Relaxed structures from a DFT study of Mo on Ru's site at the I1 stacking fault on (0001) in Ru (P63/mmc)

They can include metastable forms and reference structures, such as a clean host or a free molecule. Learned potentials proposed many of the starting structures, and made any amorphous part.

A guest at one site (MoRu131), relaxed in r2SCAN:
132
Lattice="8.1128 -4.6839 0 0 9.3679 0 -1.3521 0.7807 23.4827" pbc="T T T"
Ru 6.768 -3.907 2.107
Ru 2.712 -1.566 2.106
Ru 5.417 -1.566 2.105
Ru 1.36 0.776 2.109
Ru 4.064 0.777 2.106
Ru 6.769 0.776 2.107
Ru 0.007 3.118 2.107
Ru 2.712 3.118 2.106
Ru 5.416 3.118 2.105
Ru 1.359 5.46 2.105
Ru 4.064 5.46 2.107
Ru 0.008 7.802 2.106
Ru 4.064 -2.346 4.244
Ru 6.767 -2.346 4.245
Ru 0.007 -0.003 4.245
Ru 2.712 -0.004 4.244
Ru 5.416 -0.004 4.244
Ru 1.358 2.338 4.245
Ru 4.063 2.338 4.245
Ru 6.767 2.337 4.244
Ru 0.006 4.682 4.244
Ru 2.711 4.681 4.244
Ru 5.414 4.68 4.244
Ru 1.359 7.022 4.245
Ru 6.765 -3.903 6.372
Ru 5.416 -1.566 6.378
Ru 1.359 0.777 6.383
Ru 4.065 0.78 6.373
Ru 6.767 0.777 6.377
Ru 0.002 3.119 6.372
Ru 2.715 3.118 6.373
Ru 5.414 3.118 6.377
Ru 1.359 5.462 6.377
Ru 4.063 5.461 6.377
Ru 0.009 7.799 6.373
Ru 2.71 7.8 6.373
Ru 4.061 -2.343 8.482
Ru 6.768 -2.346 8.487
Ru 2.714 -0.006 8.481
Ru 5.412 -0.004 8.482
Ru 1.356 2.346 8.481
Ru 4.059 2.338 8.486
Ru 6.765 2.341 8.482
Ru 0.006 4.68 8.482
Ru 2.707 4.68 8.482
Ru 5.415 4.68 8.482
Ru 1.357 7.026 8.486
Ru -0.001 9.363 8.481
Ru 5.409 -1.561 10.656
Mo 1.352 0.781 10.656
Ru 4.072 0.781 10.656
Ru 6.761 0.78 10.656
Ru -0.007 3.136 10.657
Ru 2.713 3.137 10.656
Ru 5.409 3.123 10.656
Ru 1.352 5.465 10.656
Ru 4.057 5.465 10.656
Ru 6.745 5.464 10.657
Ru -0.008 7.792 10.656
Ru 2.711 7.793 10.656
Ru 5.405 -3.119 12.831
Ru 4.049 -0.776 12.826
Ru 6.756 -0.779 12.831
Ru -0.01 1.567 12.832
Ru 2.706 1.567 12.832
Ru 5.402 1.565 12.831
Ru 1.348 3.904 12.826
Ru 4.052 3.904 12.831
Ru 6.758 3.907 12.826
Ru -0.003 6.249 12.831
Ru 2.698 6.249 12.831
Ru 1.348 8.583 12.832
Ru 2.702 -1.557 14.941
Ru 5.401 -1.557 14.935
Ru 1.346 0.784 14.93
Ru 4.052 0.781 14.941
Ru 6.754 0.784 14.935
Ru -0.005 3.13 14.94
Ru 2.695 3.13 14.94
Ru 5.403 3.127 14.936
Ru 1.345 5.468 14.936
Ru 4.05 5.469 14.935
Ru 6.752 5.466 14.94
Ru -0.011 7.811 14.94
Ru 5.401 -3.118 17.069
Ru 1.346 -0.776 17.068
Ru 4.05 -0.777 17.068
Ru 6.753 -0.776 17.069
Ru -0.007 1.566 17.069
Ru 2.697 1.565 17.068
Ru 5.403 1.566 17.069
Ru 1.346 3.907 17.068
Ru 4.051 3.908 17.069
Ru 6.754 3.907 17.068
Ru -0.007 6.248 17.069
Ru 2.698 6.248 17.069
Ru 6.753 -3.899 19.207
Ru 2.697 -1.557 19.206
Ru 5.4 -1.557 19.208
Ru 1.345 0.785 19.204
Ru 4.049 0.784 19.206
Ru 6.753 0.785 19.206
Ru -0.007 3.128 19.207
Ru 2.697 3.128 19.206
Ru 5.401 3.127 19.208
Ru 1.345 5.469 19.208
Ru 4.048 5.469 19.206
Ru -0.008 7.811 19.206
Ru 5.407 -3.121 21.334
Ru 1.35 -0.778 21.334
Ru 4.054 -0.779 21.335
Ru 6.759 -0.78 21.334
Ru -0.002 1.562 21.332
Ru 2.701 1.562 21.334
Ru 5.406 1.562 21.335
Ru 1.35 3.904 21.334
Ru 4.054 3.904 21.334
Ru 6.759 3.905 21.334
Ru -0.002 6.247 21.334
Ru 2.702 6.247 21.335
Ru 2.706 -1.562 23.461
Ru 5.411 -1.563 23.461
Ru -1.349 0.78 23.462
Ru 1.354 0.78 23.463
Ru 4.058 0.779 23.461
Ru 0.002 3.12 23.462
Ru 2.706 3.121 23.461
Ru 5.411 3.122 23.461
Ru -1.35 5.463 23.46
Ru 1.354 5.463 23.461
Ru 4.059 5.463 23.46
Ru 0.002 7.806 23.461

A guest at one site (MoRu131), relaxed in r2SCAN:
132
Lattice="8.1128 -4.6839 0 0 9.3679 0 -1.3521 0.7807 23.4827" pbc="T T T"
Ru 6.769 -3.907 2.105
Ru 2.712 -1.566 2.104
Ru 5.415 -1.566 2.103
Ru 1.36 0.776 2.107
Ru 4.063 0.777 2.105
Ru 6.768 0.777 2.103
Ru 0.007 3.119 2.108
Ru 2.712 3.119 2.107
Ru 5.417 3.118 2.104
Ru 1.36 5.46 2.105
Ru 4.064 5.461 2.103
Ru 0.007 7.802 2.103
Ru 6.763 -2.351 4.238
Ru 4.063 -2.346 4.243
Ru 2.718 -0.004 4.238
Ru 5.414 -0.003 4.245
Ru 4.066 2.332 4.238
Ru 6.767 2.339 4.243
Ru 0.01 4.686 4.238
Ru 2.708 4.686 4.239
Ru 5.415 4.68 4.245
Ru 1.359 7.022 4.245
Ru 0 9.364 4.239
Ru 1.359 2.338 4.253
Ru 6.77 -3.906 6.38
Ru 5.415 -1.565 6.376
Ru 1.359 0.77 6.376
Ru 4.061 0.778 6.379
Ru 6.767 0.777 6.376
Ru 0.001 3.122 6.376
Ru 2.717 3.122 6.376
Ru 5.415 3.12 6.377
Ru 1.359 5.458 6.38
Ru 4.064 5.461 6.376
Ru 0.007 7.802 6.376
Ru 2.71 7.802 6.377
Ru 6.756 -2.35 8.487
Ru 4.061 -2.345 8.488
Ru 2.719 -0.007 8.487
Ru 5.413 -0.003 8.485
Mo 1.356 2.34 8.488
Ru 4.07 2.333 8.487
Ru 6.765 2.339 8.488
Ru 0.005 4.692 8.487
Ru 2.709 4.692 8.487
Ru 5.413 4.681 8.484
Ru 1.357 7.023 8.484
Ru -0.005 9.36 8.487
Ru 6.766 -3.901 10.658
Ru 5.414 -1.554 10.658
Ru 1.35 0.762 10.67
Ru 4.052 0.783 10.659
Ru 6.757 0.772 10.658
Ru -0.012 3.129 10.668
Ru 2.72 3.134 10.67
Ru 5.403 3.129 10.658
Ru 1.353 5.459 10.658
Ru 4.059 5.456 10.657
Ru 0.009 7.809 10.657
Ru 2.696 7.809 10.658
Ru 5.405 -3.119 12.83
Ru 4.051 -0.777 12.829
Ru 6.754 -0.777 12.835
Ru -0.005 1.563 12.831
Ru 2.7 1.564 12.831
Ru 5.403 1.565 12.829
Ru 1.348 3.907 12.831
Ru 4.054 3.907 12.834
Ru 6.757 3.907 12.83
Ru -0.005 6.247 12.83
Ru 2.7 6.247 12.83
Ru 1.348 8.588 12.834
Ru 6.755 -3.899 14.935
Ru 5.401 -1.557 14.934
Ru 1.345 0.785 14.938
Ru 4.049 0.785 14.934
Ru 6.753 0.785 14.934
Ru -0.007 3.126 14.938
Ru 2.697 3.126 14.938
Ru 5.403 3.127 14.934
Ru 1.345 5.467 14.935
Ru 4.051 5.47 14.934
Ru -0.007 7.809 14.934
Ru 2.698 7.809 14.934
Ru 5.402 -3.119 17.067
Ru 1.346 -0.777 17.067
Ru 4.05 -0.777 17.067
Ru 6.753 -0.776 17.069
Ru -0.008 1.565 17.068
Ru 2.699 1.564 17.067
Ru 5.402 1.565 17.067
Ru 1.345 3.908 17.068
Ru 4.05 3.907 17.067
Ru 6.754 3.907 17.067
Ru -0.006 6.249 17.067
Ru 2.697 6.249 17.067
Ru 6.753 -3.899 19.206
Ru 2.696 -1.557 19.206
Ru 5.401 -1.557 19.205
Ru 1.345 0.785 19.205
Ru 4.048 0.785 19.206
Ru 6.753 0.785 19.205
Ru -0.007 3.127 19.203
Ru 2.697 3.127 19.205
Ru 5.401 3.127 19.206
Ru 1.345 5.469 19.206
Ru 4.049 5.469 19.205
Ru -0.007 7.81 19.205
Ru 5.407 -3.121 21.333
Ru 1.35 -0.779 21.333
Ru 4.054 -0.779 21.333
Ru 6.76 -0.78 21.334
Ru -0.002 1.564 21.333
Ru 2.702 1.563 21.332
Ru 5.406 1.562 21.333
Ru 1.349 3.904 21.333
Ru 4.054 3.904 21.333
Ru 6.759 3.905 21.333
Ru -0.002 6.246 21.333
Ru 2.702 6.246 21.333
Ru 2.706 -1.563 23.46
Ru 5.411 -1.563 23.46
Ru -1.35 0.78 23.461
Ru 1.355 0.78 23.461
Ru 4.058 0.78 23.459
Ru 0.002 3.122 23.464
Ru 2.706 3.121 23.461
Ru 5.411 3.122 23.46
Ru -1.35 5.464 23.46
Ru 1.353 5.463 23.461
Ru 4.059 5.464 23.459
Ru 0.002 7.805 23.459

A guest at one site (MoRu131), relaxed in r2SCAN:
132
Lattice="8.1128 -4.6839 0 0 9.3679 0 -1.3521 0.7807 23.4827" pbc="T T T"
Ru 6.765 -3.904 2.099
Ru 5.416 -1.566 2.104
Ru 1.36 0.776 2.117
Ru 4.067 0.781 2.099
Ru 6.768 0.776 2.104
Ru 0.002 3.119 2.099
Ru 2.717 3.119 2.099
Ru 5.416 3.119 2.104
Ru 1.359 5.46 2.104
Ru 4.064 5.46 2.104
Ru 0.009 7.797 2.099
Ru 2.709 7.797 2.099
Ru 4.063 -2.344 4.245
Ru 6.768 -2.346 4.245
Ru 2.717 -0.008 4.239
Ru 5.414 -0.005 4.245
Ru 1.359 2.346 4.238
Ru 4.061 2.337 4.246
Ru 6.766 2.34 4.244
Ru 0.008 4.68 4.245
Ru 2.709 4.68 4.244
Ru 5.416 4.679 4.245
Ru 1.359 7.024 4.246
Ru 0 9.36 4.238
Ru 6.758 -3.901 6.379
Ru 5.415 -1.565 6.378
Mo 1.359 0.777 6.393
Ru 4.072 0.783 6.38
Ru 6.767 0.777 6.382
Ru -0.004 3.123 6.379
Ru 2.721 3.123 6.379
Ru 5.415 3.119 6.379
Ru 1.358 5.461 6.379
Ru 4.063 5.461 6.382
Ru 0.008 7.792 6.379
Ru 2.71 7.792 6.38
Ru 4.062 -2.343 8.488
Ru 6.767 -2.346 8.488
Ru 2.717 -0.007 8.493
Ru 5.413 -0.004 8.488
Ru 1.357 2.35 8.493
Ru 4.059 2.338 8.488
Ru 6.764 2.34 8.489
Ru 0.006 4.682 8.488
Ru 2.707 4.682 8.489
Ru 5.414 4.68 8.488
Ru 1.357 7.026 8.488
Ru -0.004 9.36 8.493
Ru 1.35 0.782 10.637
Ru 6.757 -3.898 10.668
Ru 5.409 -1.562 10.658
Ru 4.063 0.786 10.669
Ru 6.76 0.782 10.661
Ru -0.006 3.123 10.668
Ru 2.711 3.126 10.668
Ru 5.408 3.121 10.657
Ru 1.353 5.466 10.657
Ru 4.055 5.465 10.661
Ru 0.001 7.799 10.668
Ru 2.703 7.798 10.669
Ru 5.404 -3.121 12.829
Ru 1.348 -0.774 12.83
Ru 4.052 -0.778 12.829
Ru 6.757 -0.778 12.829
Ru -0.002 1.562 12.83
Ru 2.697 1.562 12.83
Ru 5.403 1.564 12.829
Ru 1.348 3.906 12.83
Ru 4.052 3.906 12.829
Ru 6.756 3.906 12.83
Ru -0.005 6.248 12.829
Ru 2.699 6.248 12.829
Ru 6.754 -3.899 14.937
Ru 2.697 -1.558 14.936
Ru 5.402 -1.557 14.933
Ru 1.345 0.785 14.935
Ru 4.05 0.785 14.936
Ru 6.754 0.784 14.934
Ru -0.007 3.126 14.937
Ru 2.698 3.126 14.936
Ru 5.403 3.127 14.933
Ru 1.345 5.468 14.933
Ru 4.05 5.469 14.934
Ru -0.006 7.81 14.936
Ru 5.402 -3.119 17.067
Ru 1.345 -0.777 17.066
Ru 4.05 -0.777 17.066
Ru 6.754 -0.777 17.067
Ru -0.006 1.565 17.066
Ru 2.698 1.565 17.066
Ru 5.402 1.565 17.067
Ru 1.346 3.907 17.065
Ru 4.05 3.907 17.066
Ru 6.754 3.907 17.065
Ru -0.007 6.249 17.066
Ru 2.698 6.249 17.067
Ru 6.754 -3.899 19.205
Ru 2.697 -1.557 19.205
Ru 5.401 -1.557 19.203
Ru 1.344 0.785 19.203
Ru 4.049 0.785 19.205
Ru 6.753 0.785 19.204
Ru -0.007 3.126 19.205
Ru 2.697 3.127 19.205
Ru 5.401 3.127 19.203
Ru 1.345 5.469 19.203
Ru 4.049 5.469 19.204
Ru -0.007 7.811 19.205
Ru 5.407 -3.121 21.332
Ru 1.349 -0.78 21.332
Ru 4.054 -0.779 21.332
Ru 6.758 -0.78 21.332
Ru -0.001 1.562 21.336
Ru 2.702 1.563 21.332
Ru 5.406 1.562 21.332
Ru 1.35 3.904 21.332
Ru 4.054 3.904 21.331
Ru 6.76 3.905 21.332
Ru -0.002 6.247 21.331
Ru 2.702 6.247 21.332
Ru 2.707 -1.563 23.458
Ru 5.411 -1.563 23.46
Ru -1.35 0.78 23.461
Ru 1.354 0.78 23.461
Ru 4.059 0.779 23.458
Ru 0.002 3.121 23.461
Ru 2.706 3.121 23.46
Ru 5.41 3.121 23.457
Ru -1.351 5.464 23.457
Ru 1.355 5.464 23.457
Ru 4.057 5.463 23.457
Ru 0.003 7.806 23.46

A guest at one site (MoRu131), relaxed in r2SCAN:
132
Lattice="8.1128 -4.6839 0 0 9.3679 0 -1.3521 0.7807 23.4827" pbc="T T T"
Ru 6.757 -3.901 2.108
Ru 5.416 -1.566 2.108
Mo 1.36 0.776 2.107
Ru 4.075 0.783 2.108
Ru 6.768 0.776 2.108
Ru -0.004 3.124 2.108
Ru 2.722 3.124 2.108
Ru 5.416 3.119 2.107
Ru 1.36 5.46 2.107
Ru 4.064 5.46 2.108
Ru 0.008 7.79 2.108
Ru 2.712 7.79 2.108
Ru 6.768 -2.346 4.248
Ru 4.062 2.338 4.248
Ru 1.359 7.023 4.248
Ru 4.064 -2.345 4.251
Ru 2.718 -0.008 4.253
Ru 5.415 -0.005 4.251
Ru 1.359 2.345 4.254
Ru 6.766 2.34 4.251
Ru 0.008 4.68 4.25
Ru 2.709 4.68 4.251
Ru 5.416 4.679 4.25
Ru 0.001 9.36 4.254
Ru 6.765 -3.902 6.387
Ru 5.415 -1.565 6.383
Ru 1.359 0.776 6.374
Ru 4.066 0.781 6.388
Ru 6.768 0.777 6.385
Ru 0.001 3.118 6.387
Ru 2.716 3.118 6.388
Ru 5.415 3.119 6.383
Ru 1.358 5.46 6.383
Ru 4.064 5.46 6.385
Ru 0.009 7.799 6.388
Ru 2.708 7.798 6.388
Ru 4.062 -2.345 8.49
Ru 6.766 -2.345 8.49
Ru 0.004 -0.002 8.488
Ru 2.709 -0.003 8.487
Ru 5.414 -0.003 8.49
Ru 1.356 2.339 8.488
Ru 4.061 2.339 8.489
Ru 6.765 2.339 8.49
Ru 0.005 4.682 8.49
Ru 2.709 4.682 8.49
Ru 5.413 4.681 8.49
Ru 1.357 7.024 8.489
Ru 6.76 -3.903 10.659
Ru 2.704 -1.562 10.659
Ru 5.408 -1.561 10.66
Ru 1.353 0.78 10.653
Ru 4.057 0.781 10.659
Ru 6.761 0.781 10.658
Ru 0 3.123 10.659
Ru 2.705 3.123 10.658
Ru 5.409 3.123 10.659
Ru 1.352 5.464 10.659
Ru 4.057 5.464 10.658
Ru 0 7.806 10.658
Ru 5.404 -3.12 12.827
Ru 1.347 -0.777 12.827
Ru 4.052 -0.778 12.827
Ru 6.756 -0.778 12.827
Ru -0.004 1.564 12.826
Ru 2.699 1.564 12.827
Ru 5.404 1.564 12.828
Ru 1.348 3.906 12.828
Ru 4.051 3.906 12.828
Ru 6.756 3.905 12.828
Ru -0.005 6.249 12.828
Ru 2.7 6.248 12.828
Ru 6.755 -3.898 14.933
Ru 2.697 -1.557 14.933
Ru 5.402 -1.558 14.932
Ru 1.345 0.785 14.933
Ru 4.049 0.785 14.933
Ru 6.754 0.784 14.932
Ru -0.007 3.125 14.933
Ru 2.697 3.126 14.933
Ru 5.402 3.127 14.932
Ru 1.345 5.468 14.932
Ru 4.05 5.469 14.932
Ru -0.006 7.811 14.933
Ru 5.402 -3.118 17.064
Ru 4.05 -0.777 17.063
Ru 6.753 -0.778 17.064
Ru -0.006 1.565 17.068
Ru 2.698 1.566 17.064
Ru 5.402 1.565 17.064
Ru 1.346 3.907 17.064
Ru 4.05 3.907 17.063
Ru 6.755 3.907 17.064
Ru -0.007 6.249 17.063
Ru 2.698 6.249 17.064
Ru 1.345 8.591 17.064
Ru 6.753 -3.899 19.204
Ru 2.697 -1.558 19.201
Ru 5.401 -1.557 19.202
Ru 1.345 0.785 19.203
Ru 4.05 0.785 19.201
Ru 6.753 0.786 19.201
Ru -0.008 3.127 19.204
Ru 2.697 3.127 19.202
Ru 5.401 3.126 19.2
Ru 1.345 5.469 19.2
Ru 4.048 5.469 19.201
Ru -0.007 7.811 19.202
Ru 5.404 -3.117 21.326
Ru 4.054 -0.779 21.331
Ru 6.753 -0.78 21.326
Ru -0.003 1.563 21.34
Ru 2.705 1.568 21.326
Ru 5.406 1.563 21.329
Ru 1.356 3.904 21.326
Ru 4.055 3.905 21.33
Ru 6.761 3.9 21.326
Ru -0.002 6.246 21.33
Ru 2.702 6.247 21.329
Ru 1.347 8.583 21.326
Ru 2.707 -1.561 23.458
Ru 5.411 -1.563 23.461
Ru 1.36 0.776 23.456
Ru 4.058 0.778 23.458
Ru 0.002 3.129 23.456
Ru 2.705 3.121 23.461
Ru 5.409 3.123 23.458
Ru -1.349 5.464 23.458
Ru 1.352 5.464 23.458
Ru 4.059 5.462 23.458
Ru 6.756 5.46 23.456
Ru 0.002 7.806 23.461

A guest at one site (MoRu131), relaxed in r2SCAN:
132
Lattice="8.1128 -4.6839 0 0 9.3679 0 -1.3521 0.7807 23.4827" pbc="T T T"
Ru 6.761 -3.904 2.115
Ru 2.711 -1.565 2.109
Ru 5.415 -1.567 2.111
Ru 1.367 0.781 2.115
Ru 4.063 0.778 2.111
Ru 6.77 0.776 2.111
Ru 0.008 3.117 2.109
Ru 2.713 3.117 2.111
Ru 5.417 3.119 2.109
Ru 1.358 5.46 2.111
Ru 4.065 5.462 2.111
Ru 0.007 7.794 2.115
Ru 0.007 -0.004 4.239
Ru 4.063 -2.346 4.25
Ru 6.77 -2.341 4.255
Ru 2.714 -0.009 4.256
Ru 5.415 -0.004 4.252
Ru 1.356 2.343 4.255
Ru 4.063 2.338 4.251
Ru 6.761 2.338 4.255
Ru 0.007 4.68 4.251
Ru 2.711 4.68 4.252
Ru 5.412 4.675 4.255
Ru 1.364 7.022 4.256
Ru 6.768 -3.907 6.381
Ru 2.711 -1.565 6.383
Ru 5.415 -1.565 6.383
Ru 1.359 0.776 6.381
Ru 4.064 0.777 6.384
Ru 6.767 0.776 6.384
Ru 0.007 3.118 6.383
Ru 2.711 3.119 6.384
Ru 5.416 3.119 6.383
Ru 1.359 5.46 6.384
Ru 4.062 5.461 6.383
Ru 0.007 7.803 6.381
Ru 4.061 -2.345 8.489
Ru 6.766 -2.344 8.488
Ru 0.004 -0.002 8.485
Ru 2.709 -0.003 8.488
Ru 5.413 -0.003 8.488
Ru 1.356 2.34 8.488
Ru 4.061 2.339 8.488
Ru 6.765 2.34 8.488
Ru 0.005 4.681 8.488
Ru 2.709 4.681 8.488
Ru 5.413 4.68 8.488
Ru 1.357 7.023 8.488
Ru 6.762 -3.904 10.655
Ru 2.703 -1.561 10.658
Ru 5.408 -1.56 10.657
Ru 1.352 0.78 10.657
Ru 4.057 0.781 10.658
Ru 6.76 0.78 10.657
Ru 0 3.123 10.657
Ru 2.704 3.123 10.657
Ru 5.408 3.123 10.657
Ru 1.352 5.464 10.658
Ru 4.055 5.464 10.657
Ru 0 7.807 10.657
Ru 5.405 -3.121 12.827
Ru 1.347 -0.778 12.826
Ru 4.052 -0.778 12.826
Ru 6.756 -0.778 12.826
Ru -0.005 1.564 12.826
Ru 2.699 1.563 12.826
Ru 5.404 1.564 12.826
Ru 1.347 3.906 12.826
Ru 4.052 3.906 12.826
Ru 6.756 3.907 12.826
Ru -0.004 6.248 12.826
Ru 2.7 6.248 12.826
Ru 6.754 -3.9 14.935
Ru 2.697 -1.557 14.931
Ru 5.402 -1.558 14.931
Ru 1.345 0.784 14.932
Ru 4.05 0.785 14.931
Ru 6.754 0.784 14.93
Ru -0.008 3.126 14.932
Ru 2.698 3.127 14.93
Ru 5.401 3.127 14.932
Ru 1.345 5.468 14.931
Ru 4.05 5.468 14.931
Ru -0.007 7.811 14.932
Ru 5.402 -3.119 17.065
Ru 1.345 -0.777 17.063
Ru 4.05 -0.776 17.061
Ru 6.754 -0.778 17.063
Ru -0.006 1.565 17.065
Ru 2.699 1.565 17.062
Ru 5.402 1.564 17.061
Ru 1.346 3.908 17.061
Ru 4.05 3.907 17.063
Ru 6.755 3.907 17.065
Ru -0.006 6.248 17.062
Ru 2.697 6.249 17.061
Ru 6.753 -3.899 19.213
Ru 2.697 -1.557 19.202
Ru 5.403 -1.551 19.197
Ru 1.348 0.78 19.196
Ru 4.049 0.785 19.2
Ru 6.753 0.785 19.202
Ru -0.009 3.132 19.197
Ru 2.697 3.127 19.202
Ru 5.395 3.126 19.197
Ru 1.344 5.469 19.2
Ru 4.045 5.464 19.197
Ru -0.001 7.81 19.196
Ru 5.4 -3.118 21.327
Ru 1.349 -0.779 21.333
Ru 4.054 -0.781 21.331
Ru 6.759 -0.781 21.333
Ru 0.004 1.566 21.326
Ru 2.701 1.564 21.331
Ru 5.408 1.562 21.331
Ru 1.351 3.903 21.331
Ru 4.056 3.905 21.333
Ru 6.758 3.897 21.326
Ru -0.004 6.246 21.331
Ru 2.703 6.248 21.331
Ru 2.707 -1.563 23.461
Ru 5.411 -1.551 23.462
Mo -1.351 0.78 23.464
Ru 1.364 0.773 23.462
Ru 4.059 0.779 23.462
Ru 0.001 3.133 23.462
Ru 2.706 3.121 23.461
Ru 5.4 3.117 23.462
Ru -1.35 5.464 23.461
Ru 1.354 5.463 23.462
Ru 4.049 5.457 23.462
Ru 0.013 7.801 23.462
